Relaxed structures: P21/c Ba2Bi2O5(100) on P-3m1 Sm2O2S(01-11)

2 cells of Ba2Bi2O5(100) on 3 of Sm2O2S(01-11), with [011] along [10-1-1]; the film is strained by −0.3% and −3.8% in the plane and +1.3% along its normal. The learned potential PET-MAD placed the film on the substrate, for up to three pairs of terminations. DFT then relaxed up to 6 Å on each side of the interface, with the rest of the substrate held and the rest of the film rigid, and the same atoms of each slab alone.

The interface (24 Ba, 24 Bi, 96 O, 18 S and 36 Sm atoms), relaxed in r2SCAN+rVV10:
198
Lattice="5.8379 7.5179 0 -5.8379 7.5179 0 0 0 51.84" pbc="T T F"
O 0 3.267 6.535
O -1.946 10.785 6.535
O 1.946 10.785 6.535
S -1.944 7.441 7.076
S 1.947 7.441 7.076
Sm -3.893 9.815 7.076
Sm -0.001 9.815 7.076
Sm 3.89 9.815 7.076
S 0.001 14.959 7.076
Sm -3.893 5.283 7.466
Sm -0.001 5.283 7.466
Sm 3.891 5.283 7.466
O -1.946 4.319 8.142
O 1.946 4.319 8.142
O 0 11.837 8.142
O -3.89 9.247 9.233
O 0.002 9.246 9.233
O 3.894 9.246 9.233
Sm 0 0.71 9.883
Sm -1.946 8.228 9.883
Sm 1.946 8.228 9.883
S -3.893 6.01 10.114
S -0.002 6.01 10.114
S 3.89 6.01 10.114
Sm -1.944 3.784 10.282
Sm 1.947 3.784 10.282
Sm 0.002 11.302 10.282
O 0.002 2.792 10.937
O -1.944 10.31 10.937
O 1.948 10.31 10.937
O 0 0.251 12.087
O -1.946 7.769 12.087
O 1.946 7.769 12.087
Sm -3.892 6.726 12.821
Sm 0 6.726 12.821
Sm 3.892 6.726 12.821
S -1.946 4.533 12.978
S 1.946 4.533 12.978
S 0 12.051 12.978
Sm 0 2.341 13.135
Sm -1.946 9.859 13.135
Sm 1.946 9.859 13.135
O -3.892 8.816 13.869
O 0 8.816 13.869
O 3.892 8.816 13.869
O -3.892 6.258 15.1
O 0 6.258 15.1
O 3.892 6.258 15.1
Sm -1.946 5.215 15.834
Sm 1.946 5.215 15.834
Sm 0 12.733 15.834
S 0 3.022 15.991
S -1.946 10.54 15.991
S 1.946 10.54 15.991
Sm -3.892 8.347 16.148
Sm 0 8.347 16.148
Sm 3.892 8.347 16.148
O -1.946 7.305 16.882
O 1.946 7.305 16.882
O 0 14.823 16.882
O 1.946 4.746 18.102
O -1.957 4.766 18.106
O -0.003 12.264 18.1
Sm 0.009 3.724 18.789
Sm 1.919 11.233 18.806
S 3.883 9.05 18.948
Sm -1.941 11.184 18.856
S -3.899 9.026 19.012
S 0.002 9.021 19.038
Sm 1.934 6.837 19.162
Sm -1.951 6.861 19.171
Sm 0.001 14.355 19.154
O 3.89 5.773 19.843
O -3.892 5.803 19.901
O -0.016 5.806 19.887
O -0.009 3.248 21.027
O -1.927 10.712 21.136
O 1.915 10.76 21.058
Sm 3.892 9.746 21.651
Sm -3.955 9.794 21.923
S 2.004 7.538 22.012
S 5.737 7.583 21.96
Sm 0.08 9.804 22.048
Sm -3.887 5.28 22.131
Sm -0.023 5.278 22.116
Sm 3.88 5.303 22.064
S -1.96 7.513 22.235
O -1.959 4.199 22.834
O 1.93 4.402 22.762
O -0.008 11.946 22.829
O 1.439 1.937 24.191
O 1.011 9.566 24.279
Bi 3.231 9.305 24.806
Bi -5.111 7.323 24.936
Bi 0.508 7.333 24.991
Bi -2.351 9.283 25
O 5.008 8.277 25.973
O 2.224 7.942 26.119
O 0.49 5.637 26.322
O -3.55 8.05 26.318
O 3.277 10.718 26.287
O -0.78 8.222 26.422
O -2.479 10.818 26.37
O 0.487 13.249 26.409
Ba 0.624 3.147 26.522
Ba 0.564 10.747 26.649
Ba 3.617 5.777 26.734
Ba -2.25 5.714 26.762
Ba 0.671 6.88 28.646
Ba 3.594 9.527 28.645
Ba -5.126 6.892 28.695
Ba -2.247 9.504 28.655
O 0.696 1.929 29.004
O -0.834 4.41 28.986
O 2.103 4.505 29.043
O 0.733 9.42 29.045
O -0.822 11.916 29.008
O 2.108 11.996 29.016
O -2.241 6.986 29.087
O 3.63 6.998 29.064
Bi 0.878 3.474 30.376
Bi -2.04 5.388 30.373
Bi 3.798 5.388 30.373
Bi 0.878 10.992 30.376
O -0.213 6.319 31.317
O -3.132 10.066 31.314
O 2.706 10.066 31.314
O -0.213 13.836 31.317
Bi -4.207 7.234 32.248
Bi 1.63 7.234 32.248
Bi -1.29 9.148 32.254
Bi 4.548 9.148 32.254
O 0.44 0.741 33.63
O -1.131 3.224 33.566
O -4.045 5.642 33.563
O 1.793 5.641 33.563
O -2.484 8.126 33.635
O 3.354 8.126 33.635
O 0.44 8.259 33.63
O -1.131 10.741 33.566
Ba 1.879 3.131 33.997
Ba -1.039 5.735 33.994
Ba 1.879 10.649 33.997
Ba -1.039 13.253 33.994
Ba -0.989 1.975 35.94
Ba -3.907 6.888 35.939
Ba 1.931 6.888 35.939
Ba -0.988 9.493 35.94
O 0.453 4.369 36.298
O -2.467 4.496 36.303
O 3.371 4.496 36.303
O 0.453 11.887 36.298
O -0.903 6.982 36.368
O 4.935 6.982 36.368
O -3.825 9.399 36.371
O 2.012 9.399 36.371
Bi 2.178 3.474 37.684
Bi -0.741 5.388 37.681
Bi 2.178 10.992 37.684
Bi -0.741 12.906 37.681
O -1.832 2.548 38.622
O -4.751 6.319 38.625
O 1.087 6.319 38.625
O -1.832 10.066 38.622
Bi 0.01 1.63 39.561
Bi -2.908 7.234 39.556
Bi 2.93 7.234 39.556
Bi 0.01 9.148 39.561
O 0.21 3.24 40.855
O -2.753 5.664 40.897
O 3.085 5.664 40.897
O -4.13 8.255 40.92
O 1.707 8.255 40.92
O 0.21 10.758 40.855
O -1.198 8.167 40.95
O 4.64 8.167 40.95
Ba 0.217 5.75 41.342
Ba -2.688 10.656 41.299
Ba 3.15 10.656 41.299
Ba 0.217 13.268 41.342
Ba 0.233 1.965 43.168
Ba 0.233 9.483 43.168
Ba -2.598 6.983 43.316
Ba 3.239 6.983 43.316
O -1.237 4.535 43.573
O -1.237 12.053 43.573
O -5.392 6.997 43.713
O 0.446 6.997 43.713
O -2.499 9.481 43.679
O 3.339 9.481 43.679
O 1.543 4.126 43.819
O 1.543 11.644 43.819
Bi -2.524 3.689 44.968
Bi -2.524 11.207 44.968
Bi 0.53 5.515 45.131
Bi 0.53 13.033 45.131
O -3.281 5.855 45.542
O 2.557 5.855 45.542

The strained slab of P21/c Ba2Bi2O5(100) alone (24 Ba, 24 Bi and 60 O atoms), relaxed in r2SCAN+rVV10:
108
Lattice="5.8379 7.5179 0 -5.8379 7.5179 0 0 0 34.56" pbc="T T F"
O 1.183 2.119 6.709
O 1.183 9.628 6.708
Bi -2.62 9.322 7.123
Bi 3.218 9.319 7.123
Bi -5.386 7.477 7.306
Bi 0.452 7.471 7.304
O -3.617 7.926 8.443
O 2.221 7.921 8.441
O -2.522 3.283 8.537
O -2.519 10.802 8.538
O 0.426 5.742 8.594
O 0.428 13.262 8.592
O -0.85 8.319 8.681
O 4.988 8.321 8.684
Ba 0.521 3.253 8.947
Ba 0.521 10.769 8.945
Ba -2.305 5.761 9.086
Ba 3.535 5.761 9.086
Ba -2.285 9.534 10.908
Ba 3.553 9.534 10.908
Ba -5.215 6.924 10.958
Ba 0.623 6.924 10.957
O -0.876 4.441 11.295
O 2.057 4.512 11.32
O -0.876 11.959 11.295
O 2.057 12.03 11.32
O 0.673 1.933 11.354
O -2.289 7.029 11.402
O 3.55 7.029 11.402
O 0.673 9.452 11.354
Bi 0.835 3.501 12.689
Bi -2.083 5.416 12.685
Bi 3.755 5.416 12.685
Bi 0.835 11.019 12.689
O -0.256 6.346 13.629
O -3.175 10.094 13.626
O 2.663 10.094 13.626
O -0.256 13.864 13.629
Bi -4.25 7.262 14.56
Bi 1.587 7.262 14.56
Bi -1.333 9.176 14.566
Bi 4.505 9.176 14.566
O 0.397 0.769 15.942
O -1.174 3.251 15.878
O -4.088 5.669 15.875
O 1.75 5.669 15.875
O -2.527 8.154 15.947
O 3.311 8.154 15.947
O 0.397 8.287 15.942
O -1.174 10.769 15.878
Ba 1.836 3.159 16.309
Ba -1.082 5.763 16.306
Ba 1.836 10.677 16.309
Ba -1.082 13.28 16.306
Ba -1.032 2.003 18.252
Ba -3.95 6.916 18.251
Ba 1.888 6.916 18.251
Ba -1.032 9.521 18.252
O 0.41 4.397 18.61
O -2.51 4.524 18.615
O 3.328 4.524 18.615
O 0.41 11.915 18.61
O -0.946 7.01 18.68
O 4.892 7.01 18.68
O -3.868 9.427 18.683
O 1.969 9.427 18.683
Bi 2.135 3.501 19.997
Bi -0.784 5.416 19.994
Bi 2.135 11.019 19.997
Bi -0.784 12.934 19.994
O -1.875 2.576 20.934
O -4.794 6.346 20.937
O 1.044 6.346 20.937
O -1.875 10.094 20.934
Bi -0.034 1.658 21.874
Bi -2.951 7.262 21.868
Bi 2.887 7.262 21.868
Bi -0.033 9.176 21.874
O 0.167 3.268 23.168
O -2.796 5.692 23.209
O 3.042 5.692 23.209
O -4.174 8.283 23.233
O 1.664 8.283 23.233
O 0.167 10.786 23.168
O -1.241 8.195 23.263
O 4.597 8.195 23.263
Ba -2.731 10.684 23.611
Ba 3.107 10.684 23.611
Ba 0.174 5.778 23.654
Ba 0.174 13.296 23.654
Ba 0.19 1.993 25.48
Ba 0.19 9.511 25.48
Ba -2.642 7.011 25.628
Ba 3.196 7.011 25.628
O -1.28 4.563 25.885
O -1.28 12.08 25.885
O -5.435 7.025 26.025
O 0.402 7.025 26.025
O -2.542 9.509 25.991
O 3.296 9.509 25.991
O 1.5 4.154 26.131
O 1.5 11.672 26.131
Bi -2.567 3.717 27.28
Bi -2.567 11.234 27.28
Bi 0.487 5.543 27.443
Bi 0.487 13.061 27.443
O -3.324 5.883 27.855
O 2.514 5.883 27.855
